Relaxed structures from a DFT study of these cases:
- a 2-atom Ni cluster on bare MgO(100)
- a single Ni adatom on bare MgO(100)
- a 3-atom Ni cluster on bare MgO(100)
- a 4-atom Ni cluster on bare MgO(100)
- a 5-atom Ni cluster on bare MgO(100)
- a 6-atom Ni cluster on bare MgO(100)

They can include metastable forms and reference structures, such as a clean host or a free molecule. Learned potentials proposed many of the starting structures, and made any amorphous part.

A slab (Mg48Ni6O48, net moment 4 μB), relaxed in r2SCAN+rVV10 with the first 32 atoms held:
102
Lattice="11.8655 0 0 0 11.8655 0 0 0 22.7" pbc="T T F"
O 1.465 1.476 2
O 4.431 1.476 2
O 7.398 1.476 2
O 10.364 1.476 2
Mg 2.948 2.96 2.04
Mg 5.915 2.96 2.04
Mg 8.881 2.96 2.04
Mg 11.847 2.96 2.04
O 1.465 4.443 2
O 4.431 4.443 2
O 7.398 4.443 2
O 10.364 4.443 2
Mg 2.948 5.926 2.04
Mg 5.915 5.926 2.04
Mg 8.881 5.926 2.04
Mg 11.847 5.926 2.04
O 1.465 7.409 2
O 4.431 7.409 2
O 7.398 7.409 2
O 10.364 7.409 2
Mg 2.948 8.892 2.04
Mg 5.915 8.892 2.04
Mg 8.881 8.892 2.04
Mg 11.847 8.892 2.04
O 1.465 10.376 2
O 4.431 10.376 2
O 7.398 10.376 2
O 10.364 10.376 2
Mg 2.948 11.859 2.04
Mg 5.915 11.859 2.04
Mg 8.881 11.859 2.04
Mg 11.847 11.859 2.04
O 11.844 0.002 4.134
Mg 1.486 1.463 4.11
Mg 4.431 1.477 4.126
Mg 7.392 1.473 4.12
Mg 10.351 1.459 4.107
O 2.938 2.96 4.14
O 5.92 2.96 4.114
O 8.893 2.96 4.136
O 11.841 2.96 4.13
Mg 4.43 4.442 4.126
Mg 7.392 4.447 4.12
Mg 1.486 4.456 4.11
Mg 10.35 4.46 4.107
O 2.95 5.928 4.12
O 5.917 5.929 4.113
O 8.88 5.926 4.119
O 11.844 5.917 4.134
Mg 1.47 7.413 4.121
Mg 4.434 7.411 4.116
Mg 7.393 7.413 4.114
Mg 10.363 7.415 4.119
O 2.953 8.892 4.112
O 5.915 8.892 4.113
O 8.877 8.892 4.112
O 11.847 8.892 4.112
Mg 1.47 10.372 4.121
Mg 4.433 10.374 4.115
Mg 7.393 10.372 4.114
Mg 10.363 10.37 4.119
O 2.95 11.857 4.12
O 5.917 11.856 4.114
O 8.88 11.859 4.12
Mg 11.854 2.959 6.121
O 1.489 1.424 6.208
O 10.313 1.43 6.249
O 4.454 1.465 6.216
O 7.39 1.47 6.229
Mg 5.915 2.96 6.203
Mg 8.812 2.96 6.234
O 7.39 4.449 6.229
O 1.489 4.495 6.208
O 4.454 4.454 6.216
O 10.313 4.489 6.249
Mg 5.913 5.928 6.201
Mg 2.982 5.958 6.228
Mg 8.846 5.965 6.208
Mg 11.851 6.006 6.245
O 1.474 7.426 6.218
O 4.439 7.416 6.228
O 7.391 7.416 6.228
O 10.355 7.425 6.219
Mg 2.951 8.892 6.201
Mg 5.913 8.893 6.2
Mg 8.879 8.892 6.199
Mg 11.85 8.892 6.203
O 1.474 10.358 6.218
O 4.439 10.368 6.228
O 7.392 10.369 6.228
O 10.355 10.36 6.219
Mg 2.983 11.827 6.227
Mg 8.846 11.819 6.208
Mg 11.851 11.778 6.244
Mg 5.913 11.857 6.201
Mg 3.037 2.96 6.317
Ni 1.195 1.804 8.11
Ni 10.778 1.81 8.138
Ni 1.195 4.116 8.109
Ni 10.778 4.109 8.137
Ni 2.451 2.96 9.598
Ni 0.082 2.96 9.818

A slab (Mg48Ni6O48, net moment 6 μB), relaxed in r2SCAN+rVV10 with the first 32 atoms held:
102
Lattice="11.8655 0 0 0 11.8655 0 0 0 22.7" pbc="T T F"
O 1.465 1.476 2
O 4.431 1.476 2
O 7.398 1.476 2
O 10.364 1.476 2
Mg 2.948 2.96 2.04
Mg 5.915 2.96 2.04
Mg 8.881 2.96 2.04
Mg 11.847 2.96 2.04
O 1.465 4.443 2
O 4.431 4.443 2
O 7.398 4.443 2
O 10.364 4.443 2
Mg 2.948 5.926 2.04
Mg 5.915 5.926 2.04
Mg 8.881 5.926 2.04
Mg 11.847 5.926 2.04
O 1.465 7.409 2
O 4.431 7.409 2
O 7.398 7.409 2
O 10.364 7.409 2
Mg 2.948 8.892 2.04
Mg 5.915 8.892 2.04
Mg 8.881 8.892 2.04
Mg 11.847 8.892 2.04
O 1.465 10.376 2
O 4.431 10.376 2
O 7.398 10.376 2
O 10.364 10.376 2
Mg 2.948 11.859 2.04
Mg 5.915 11.859 2.04
Mg 8.881 11.859 2.04
Mg 11.847 11.859 2.04
Mg 1.472 1.469 4.113
Mg 4.429 1.474 4.118
Mg 7.391 1.471 4.12
Mg 10.367 1.468 4.118
O 2.947 2.956 4.114
O 5.918 2.961 4.126
O 8.882 2.97 4.134
O 11.848 2.959 4.119
Mg 1.473 4.44 4.118
Mg 4.433 4.447 4.126
Mg 7.379 4.438 4.116
Mg 10.377 4.43 4.101
O 2.942 5.926 4.116
O 5.924 5.921 4.14
O 8.887 5.919 4.13
O 11.837 5.925 4.134
Mg 1.471 7.416 4.121
Mg 4.435 7.41 4.128
Mg 7.38 7.427 4.116
Mg 10.369 7.428 4.115
O 2.943 8.897 4.114
O 5.912 8.895 4.121
O 8.886 8.883 4.14
O 11.846 8.889 4.126
Mg 1.467 10.377 4.118
Mg 4.432 10.375 4.12
Mg 7.397 10.372 4.129
Mg 10.36 10.374 4.126
O 2.948 11.859 4.116
O 5.91 11.864 4.114
O 8.882 11.864 4.116
O 11.851 11.86 4.115
Mg 8.866 5.941 6.129
O 1.472 1.469 6.232
O 4.426 1.472 6.236
O 7.39 1.472 6.235
O 10.371 1.47 6.232
Mg 0.025 2.917 6.198
Mg 5.881 2.936 6.224
Mg 8.873 2.887 6.22
Mg 2.952 2.957 6.202
O 1.471 4.436 6.232
O 4.41 4.428 6.218
O 10.413 4.394 6.245
Mg 0.054 5.934 6.22
Mg 2.949 5.929 6.205
O 1.469 7.417 6.236
O 4.402 7.423 6.21
O 7.374 7.433 6.189
Mg 0.006 8.926 6.224
Mg 2.949 8.896 6.204
O 1.469 10.381 6.236
O 4.423 10.384 6.236
O 7.383 10.405 6.211
O 10.379 10.396 6.219
Mg 2.951 11.856 6.204
Mg 5.911 11.858 6.204
Mg 8.878 11.857 6.205
Mg 11.85 11.855 6.202
O 7.396 4.397 6.269
Mg 5.826 5.931 6.327
O 10.41 7.411 6.268
Mg 5.887 8.92 6.25
Mg 8.876 8.981 6.328
Ni 10.056 4.75 8.12
Ni 7.717 4.921 8.203
Ni 9.888 7.091 8.201
Ni 7.592 7.216 8.156
Ni 6.033 6.074 9.24
Ni 8.735 8.774 9.24

A slab (Mg48Ni6O48, net moment 4 μB), relaxed in r2SCAN+rVV10 with the first 32 atoms held:
102
Lattice="11.8655 0 0 0 11.8655 0 0 0 22.7" pbc="T T F"
O 1.465 1.476 2
O 4.431 1.476 2
O 7.398 1.476 2
O 10.364 1.476 2
Mg 2.948 2.96 2.04
Mg 5.915 2.96 2.04
Mg 8.881 2.96 2.04
Mg 11.847 2.96 2.04
O 1.465 4.443 2
O 4.431 4.443 2
O 7.398 4.443 2
O 10.364 4.443 2
Mg 2.948 5.926 2.04
Mg 5.915 5.926 2.04
Mg 8.881 5.926 2.04
Mg 11.847 5.926 2.04
O 1.465 7.409 2
O 4.431 7.409 2
O 7.398 7.409 2
O 10.364 7.409 2
Mg 2.948 8.892 2.04
Mg 5.915 8.892 2.04
Mg 8.881 8.892 2.04
Mg 11.847 8.892 2.04
O 1.465 10.376 2
O 4.431 10.376 2
O 7.398 10.376 2
O 10.364 10.376 2
Mg 2.948 11.859 2.04
Mg 5.915 11.859 2.04
Mg 8.881 11.859 2.04
Mg 11.847 11.859 2.04
O 11.847 0 4.132
Mg 1.483 1.489 4.108
Mg 4.436 1.477 4.12
Mg 7.393 1.477 4.121
Mg 10.346 1.49 4.109
O 11.847 2.948 4.137
O 2.948 2.961 4.121
O 5.915 2.963 4.114
O 8.88 2.961 4.121
Mg 1.468 4.449 4.121
Mg 4.435 4.448 4.115
Mg 7.394 4.448 4.115
Mg 10.361 4.449 4.121
O 2.951 5.924 4.115
O 5.915 5.926 4.115
O 8.878 5.924 4.115
O 11.847 5.921 4.116
Mg 1.464 7.41 4.128
Mg 4.433 7.407 4.117
Mg 7.396 7.407 4.118
Mg 10.365 7.41 4.128
O 2.95 8.891 4.122
O 5.915 8.889 4.114
O 8.879 8.891 4.121
O 11.847 8.902 4.142
Mg 1.479 10.355 4.112
Mg 4.434 10.371 4.123
Mg 7.395 10.371 4.123
Mg 10.35 10.356 4.112
O 2.939 11.862 4.135
O 5.915 11.859 4.116
O 8.89 11.862 4.135
Mg 11.847 11.853 6.122
O 4.446 1.486 6.224
O 7.383 1.486 6.224
O 10.318 1.528 6.249
Mg 2.988 2.995 6.211
Mg 5.914 2.962 6.202
Mg 8.841 2.994 6.211
Mg 11.847 3.027 6.234
O 1.472 4.45 6.233
O 4.438 4.449 6.232
O 7.391 4.449 6.232
O 10.357 4.45 6.232
Mg 2.951 5.927 6.204
Mg 5.914 5.928 6.203
Mg 8.878 5.928 6.204
Mg 11.847 5.926 6.206
O 1.476 7.388 6.22
O 4.438 7.401 6.233
O 7.391 7.401 6.233
O 10.353 7.388 6.22
Mg 2.979 8.857 6.231
Mg 5.915 8.889 6.204
Mg 8.85 8.857 6.231
O 1.517 10.351 6.212
O 4.447 10.366 6.224
O 7.382 10.366 6.224
O 10.313 10.35 6.212
Mg 5.915 11.857 6.206
O 1.511 1.527 6.252
Mg 11.846 8.806 6.318
Mg 3.028 11.856 6.253
Mg 8.802 11.856 6.254
Ni 1.13 1.063 8.139
Ni 10.696 1.066 8.139
Ni 1.137 10.642 8.111
Ni 10.691 10.645 8.112
Ni 11.847 9.391 9.608
Ni 11.847 11.762 9.821

A slab (Mg48Ni6O48, net moment 6 μB), relaxed in PBEsol with the first 32 atoms held:
102
Lattice="11.8655 0 0 0 11.8655 0 0 0 22.7" pbc="T T F"
O 1.465 1.476 2
O 4.431 1.476 2
O 7.398 1.476 2
O 10.364 1.476 2
Mg 2.948 2.96 2.04
Mg 5.915 2.96 2.04
Mg 8.881 2.96 2.04
Mg 11.847 2.96 2.04
O 1.465 4.443 2
O 4.431 4.443 2
O 7.398 4.443 2
O 10.364 4.443 2
Mg 2.948 5.926 2.04
Mg 5.915 5.926 2.04
Mg 8.881 5.926 2.04
Mg 11.847 5.926 2.04
O 1.465 7.409 2
O 4.431 7.409 2
O 7.398 7.409 2
O 10.364 7.409 2
Mg 2.948 8.892 2.04
Mg 5.915 8.892 2.04
Mg 8.881 8.892 2.04
Mg 11.847 8.892 2.04
O 1.465 10.376 2
O 4.431 10.376 2
O 7.398 10.376 2
O 10.364 10.376 2
Mg 2.948 11.859 2.04
Mg 5.915 11.859 2.04
Mg 8.881 11.859 2.04
Mg 11.847 11.859 2.04
Mg 1.472 1.469 4.125
Mg 4.43 1.474 4.131
Mg 7.393 1.471 4.136
Mg 10.367 1.468 4.134
O 2.948 2.956 4.127
O 5.919 2.962 4.141
O 8.882 2.972 4.15
O 11.849 2.958 4.132
Mg 1.473 4.44 4.134
Mg 4.434 4.447 4.143
Mg 7.378 4.437 4.127
Mg 10.379 4.428 4.112
O 2.943 5.925 4.129
O 8.886 5.921 4.142
O 11.835 5.925 4.15
Mg 1.47 7.414 4.136
Mg 4.435 7.409 4.144
Mg 7.378 7.429 4.124
Mg 10.37 7.429 4.127
O 2.943 8.897 4.126
O 5.91 8.896 4.133
O 11.845 8.888 4.141
Mg 1.467 10.377 4.132
Mg 4.43 10.377 4.131
Mg 7.398 10.372 4.144
Mg 10.36 10.373 4.143
O 2.948 11.859 4.128
O 5.91 11.863 4.126
O 8.882 11.863 4.129
O 11.851 11.859 4.127
O 5.926 5.921 4.157
O 8.885 8.881 4.157
Mg 8.863 5.944 6.141
Mg 0.028 2.913 6.227
Mg 2.952 2.955 6.226
Mg 2.948 5.928 6.232
O 4.401 7.426 6.241
O 7.364 7.443 6.214
Mg 2.947 8.897 6.227
O 7.381 10.406 6.242
Mg 2.951 11.856 6.228
Mg 5.91 11.86 6.227
Mg 8.878 11.859 6.232
Mg 11.852 11.855 6.227
O 1.474 1.467 6.261
O 4.426 1.471 6.265
O 7.39 1.47 6.262
O 10.373 1.466 6.261
Mg 5.882 2.933 6.254
Mg 8.875 2.886 6.258
O 1.475 4.434 6.261
O 4.409 4.425 6.251
O 7.397 4.397 6.302
O 10.425 4.383 6.27
Mg 0.055 5.932 6.258
O 1.472 7.417 6.261
O 10.409 7.41 6.303
Mg 0.008 8.925 6.254
Mg 5.877 8.93 6.266
O 1.47 10.381 6.265
O 4.42 10.387 6.261
O 10.382 10.398 6.251
Mg 5.813 5.925 6.377
Mg 8.882 8.994 6.378
Ni 10.026 4.781 8.102
Ni 7.544 7.263 8.144
Ni 7.734 4.962 8.207
Ni 9.845 7.072 8.207
Ni 6.12 6.068 9.295
Ni 8.739 8.689 9.294

A slab (Mg48Ni6O48, net moment 6 μB), relaxed in rev-vdW-DF2 with the first 32 atoms held:
102
Lattice="11.8655 0 0 0 11.8655 0 0 0 22.7" pbc="T T F"
O 1.465 1.476 2
O 4.431 1.476 2
O 7.398 1.476 2
O 10.364 1.476 2
Mg 2.948 2.96 2.04
Mg 5.915 2.96 2.04
Mg 8.881 2.96 2.04
Mg 11.847 2.96 2.04
O 1.465 4.443 2
O 4.431 4.443 2
O 7.398 4.443 2
O 10.364 4.443 2
Mg 2.948 5.926 2.04
Mg 5.915 5.926 2.04
Mg 8.881 5.926 2.04
Mg 11.847 5.926 2.04
O 1.465 7.409 2
O 4.431 7.409 2
O 7.398 7.409 2
O 10.364 7.409 2
Mg 2.948 8.892 2.04
Mg 5.915 8.892 2.04
Mg 8.881 8.892 2.04
Mg 11.847 8.892 2.04
O 1.465 10.376 2
O 4.431 10.376 2
O 7.398 10.376 2
O 10.364 10.376 2
Mg 2.948 11.859 2.04
Mg 5.915 11.859 2.04
Mg 8.881 11.859 2.04
Mg 11.847 11.859 2.04
Mg 1.471 1.47 4.142
Mg 4.43 1.474 4.147
Mg 10.367 1.469 4.149
O 2.948 2.956 4.144
O 11.848 2.959 4.149
Mg 1.473 4.44 4.149
Mg 7.38 4.438 4.142
Mg 10.377 4.43 4.13
O 2.944 5.925 4.146
Mg 7.38 7.426 4.143
Mg 10.369 7.427 4.143
O 2.944 8.896 4.143
Mg 1.467 10.377 4.148
Mg 4.43 10.377 4.147
O 2.948 11.859 4.146
O 5.911 11.863 4.143
O 8.882 11.863 4.146
O 11.851 11.859 4.145
Mg 7.393 1.471 4.151
O 5.919 2.962 4.157
O 8.882 2.971 4.165
Mg 4.433 4.446 4.158
O 5.926 5.922 4.17
O 8.886 5.921 4.165
O 11.835 5.925 4.166
Mg 1.47 7.414 4.151
Mg 4.434 7.409 4.16
O 5.912 8.895 4.15
O 8.885 8.881 4.17
O 11.845 8.888 4.158
Mg 7.398 10.373 4.16
Mg 10.36 10.374 4.159
Mg 8.868 5.939 6.187
O 1.473 1.468 6.291
O 4.426 1.471 6.294
O 7.391 1.472 6.291
O 10.372 1.468 6.288
Mg 0.023 2.918 6.263
Mg 5.884 2.934 6.287
Mg 8.876 2.891 6.288
Mg 2.951 2.955 6.264
O 1.473 4.435 6.289
O 4.413 4.427 6.28
O 7.397 4.404 6.33
O 10.413 4.394 6.305
Mg 0.051 5.931 6.288
Mg 2.948 5.928 6.268
O 1.471 7.416 6.29
O 4.406 7.424 6.27
O 7.37 7.436 6.261
O 10.402 7.41 6.331
Mg 0.007 8.923 6.287
Mg 2.947 8.896 6.265
Mg 5.88 8.927 6.296
O 1.47 10.38 6.294
O 4.422 10.385 6.291
O 7.383 10.401 6.27
O 10.38 10.394 6.281
Mg 2.95 11.857 6.266
Mg 5.91 11.86 6.265
Mg 8.879 11.859 6.268
Mg 11.851 11.855 6.264
Mg 5.821 5.924 6.396
Mg 8.883 8.985 6.397
Ni 10.041 4.765 8.197
Ni 7.545 7.259 8.238
Ni 7.709 4.932 8.286
Ni 9.871 7.096 8.287
Ni 6.069 6.064 9.384
Ni 8.74 8.738 9.382

A slab (Mg48Ni6O48, net moment 4 μB), relaxed in PBEsol with the first 32 atoms held:
102
Lattice="11.8655 0 0 0 11.8655 0 0 0 22.7" pbc="T T F"
O 1.465 1.476 2
O 4.431 1.476 2
O 7.398 1.476 2
O 10.364 1.476 2
Mg 2.948 2.96 2.04
Mg 5.915 2.96 2.04
Mg 8.881 2.96 2.04
Mg 11.847 2.96 2.04
O 1.465 4.443 2
O 4.431 4.443 2
O 7.398 4.443 2
O 10.364 4.443 2
Mg 2.948 5.926 2.04
Mg 5.915 5.926 2.04
Mg 8.881 5.926 2.04
Mg 11.847 5.926 2.04
O 1.465 7.409 2
O 4.431 7.409 2
O 7.398 7.409 2
O 10.364 7.409 2
Mg 2.948 8.892 2.04
Mg 5.915 8.892 2.04
Mg 8.881 8.892 2.04
Mg 11.847 8.892 2.04
O 1.465 10.376 2
O 4.431 10.376 2
O 7.398 10.376 2
O 10.364 10.376 2
Mg 2.948 11.859 2.04
Mg 5.915 11.859 2.04
Mg 8.881 11.859 2.04
Mg 11.847 11.859 2.04
O 11.847 0 4.15
Mg 1.484 1.49 4.121
Mg 4.436 1.478 4.136
Mg 7.393 1.478 4.136
Mg 10.345 1.49 4.121
O 2.949 2.961 4.135
O 5.915 2.964 4.127
O 8.88 2.961 4.135
Mg 1.468 4.449 4.137
Mg 4.435 4.448 4.129
Mg 7.394 4.448 4.129
Mg 10.361 4.449 4.137
O 2.951 5.924 4.128
O 5.915 5.926 4.128
O 8.878 5.924 4.128
O 11.847 5.922 4.129
Mg 1.464 7.411 4.144
Mg 4.433 7.407 4.131
Mg 7.396 7.407 4.131
Mg 10.366 7.411 4.144
O 2.951 8.89 4.134
O 5.915 8.888 4.127
O 8.878 8.89 4.135
Mg 1.48 10.354 4.124
Mg 4.434 10.371 4.138
Mg 7.395 10.371 4.138
Mg 10.349 10.354 4.124
O 5.915 11.859 4.127
O 11.847 2.946 4.154
O 11.847 8.903 4.156
O 2.938 11.862 4.15
O 8.891 11.862 4.15
Mg 11.847 11.844 6.148
Mg 2.991 2.998 6.242
Mg 5.915 2.963 6.227
Mg 8.838 2.998 6.242
Mg 2.952 5.927 6.229
Mg 5.915 5.928 6.228
Mg 8.877 5.927 6.229
Mg 11.847 5.925 6.231
Mg 5.915 8.889 6.229
O 1.528 10.347 6.236
O 10.301 10.347 6.236
Mg 5.915 11.857 6.23
O 1.52 1.535 6.285
O 4.449 1.487 6.254
O 7.38 1.487 6.254
O 10.31 1.535 6.285
Mg 11.847 3.031 6.27
O 1.473 4.453 6.262
O 4.44 4.45 6.262
O 7.389 4.45 6.262
O 10.356 4.453 6.262
O 1.478 7.386 6.251
O 4.44 7.401 6.263
O 7.389 7.401 6.263
O 10.351 7.386 6.251
Mg 2.982 8.855 6.261
Mg 8.847 8.855 6.261
O 4.451 10.366 6.253
O 7.378 10.366 6.253
Mg 3.033 11.855 6.285
Mg 8.796 11.855 6.286
Mg 11.847 8.801 6.362
Ni 10.701 1.05 8.13
Ni 1.128 1.05 8.13
Ni 1.147 10.618 8.114
Ni 10.682 10.618 8.114
Ni 11.847 9.401 9.626
Ni 11.847 11.704 9.774

A slab (Mg48Ni6O48, net moment 4 μB), relaxed in rev-vdW-DF2 with the first 32 atoms held:
102
Lattice="11.8655 0 0 0 11.8655 0 0 0 22.7" pbc="T T F"
O 1.465 1.476 2
O 4.431 1.476 2
O 7.398 1.476 2
O 10.364 1.476 2
Mg 2.948 2.96 2.04
Mg 5.915 2.96 2.04
Mg 8.881 2.96 2.04
Mg 11.847 2.96 2.04
O 1.465 4.443 2
O 4.431 4.443 2
O 7.398 4.443 2
O 10.364 4.443 2
Mg 2.948 5.926 2.04
Mg 5.915 5.926 2.04
Mg 8.881 5.926 2.04
Mg 11.847 5.926 2.04
O 1.465 7.409 2
O 4.431 7.409 2
O 7.398 7.409 2
O 10.364 7.409 2
Mg 2.948 8.892 2.04
Mg 5.915 8.892 2.04
Mg 8.881 8.892 2.04
Mg 11.847 8.892 2.04
O 1.465 10.376 2
O 4.431 10.376 2
O 7.398 10.376 2
O 10.364 10.376 2
Mg 2.948 11.859 2.04
Mg 5.915 11.859 2.04
Mg 8.881 11.859 2.04
Mg 11.847 11.859 2.04
Mg 1.482 1.489 4.138
Mg 10.347 1.489 4.138
O 5.915 2.963 4.144
Mg 4.435 4.447 4.145
Mg 7.394 4.447 4.145
O 2.951 5.924 4.145
O 5.915 5.926 4.145
O 8.878 5.924 4.145
O 11.847 5.922 4.146
Mg 4.433 7.407 4.147
Mg 7.396 7.407 4.148
O 5.915 8.888 4.144
Mg 1.478 10.356 4.142
Mg 10.351 10.356 4.142
O 5.915 11.859 4.144
Mg 4.436 1.478 4.151
Mg 7.393 1.478 4.152
O 11.847 2.947 4.17
O 2.948 2.96 4.152
O 8.881 2.96 4.152
Mg 1.468 4.449 4.153
Mg 10.361 4.449 4.153
Mg 1.464 7.411 4.159
Mg 10.365 7.411 4.159
O 2.95 8.891 4.151
O 8.879 8.891 4.151
O 11.847 8.903 4.171
Mg 4.434 10.371 4.154
Mg 7.395 10.371 4.154
O 2.939 11.862 4.166
O 8.891 11.862 4.166
O 11.847 11.864 4.171
Mg 11.847 11.849 6.192
O 1.512 1.526 6.315
O 4.447 1.486 6.282
O 7.383 1.486 6.282
O 10.317 1.526 6.315
Mg 2.987 2.995 6.277
Mg 5.915 2.963 6.264
Mg 8.842 2.995 6.277
Mg 11.847 3.026 6.301
O 4.439 4.45 6.292
O 7.39 4.45 6.292
O 1.472 4.451 6.29
O 10.357 4.451 6.29
Mg 2.951 5.927 6.267
Mg 5.915 5.928 6.266
Mg 8.878 5.927 6.267
Mg 11.847 5.925 6.268
O 1.476 7.39 6.279
O 4.439 7.401 6.292
O 7.39 7.401 6.292
O 10.353 7.39 6.279
Mg 2.981 8.858 6.294
Mg 5.915 8.889 6.266
Mg 8.848 8.858 6.294
O 1.519 10.351 6.274
O 4.448 10.367 6.281
O 7.381 10.367 6.281
O 10.31 10.351 6.274
Mg 3.028 11.856 6.315
Mg 5.915 11.857 6.267
Mg 8.801 11.856 6.315
Mg 11.847 8.808 6.385
Ni 1.141 1.064 8.213
Ni 10.688 1.064 8.213
Ni 1.157 10.611 8.191
Ni 10.672 10.611 8.191
Ni 11.847 9.37 9.717
Ni 11.847 11.711 9.88
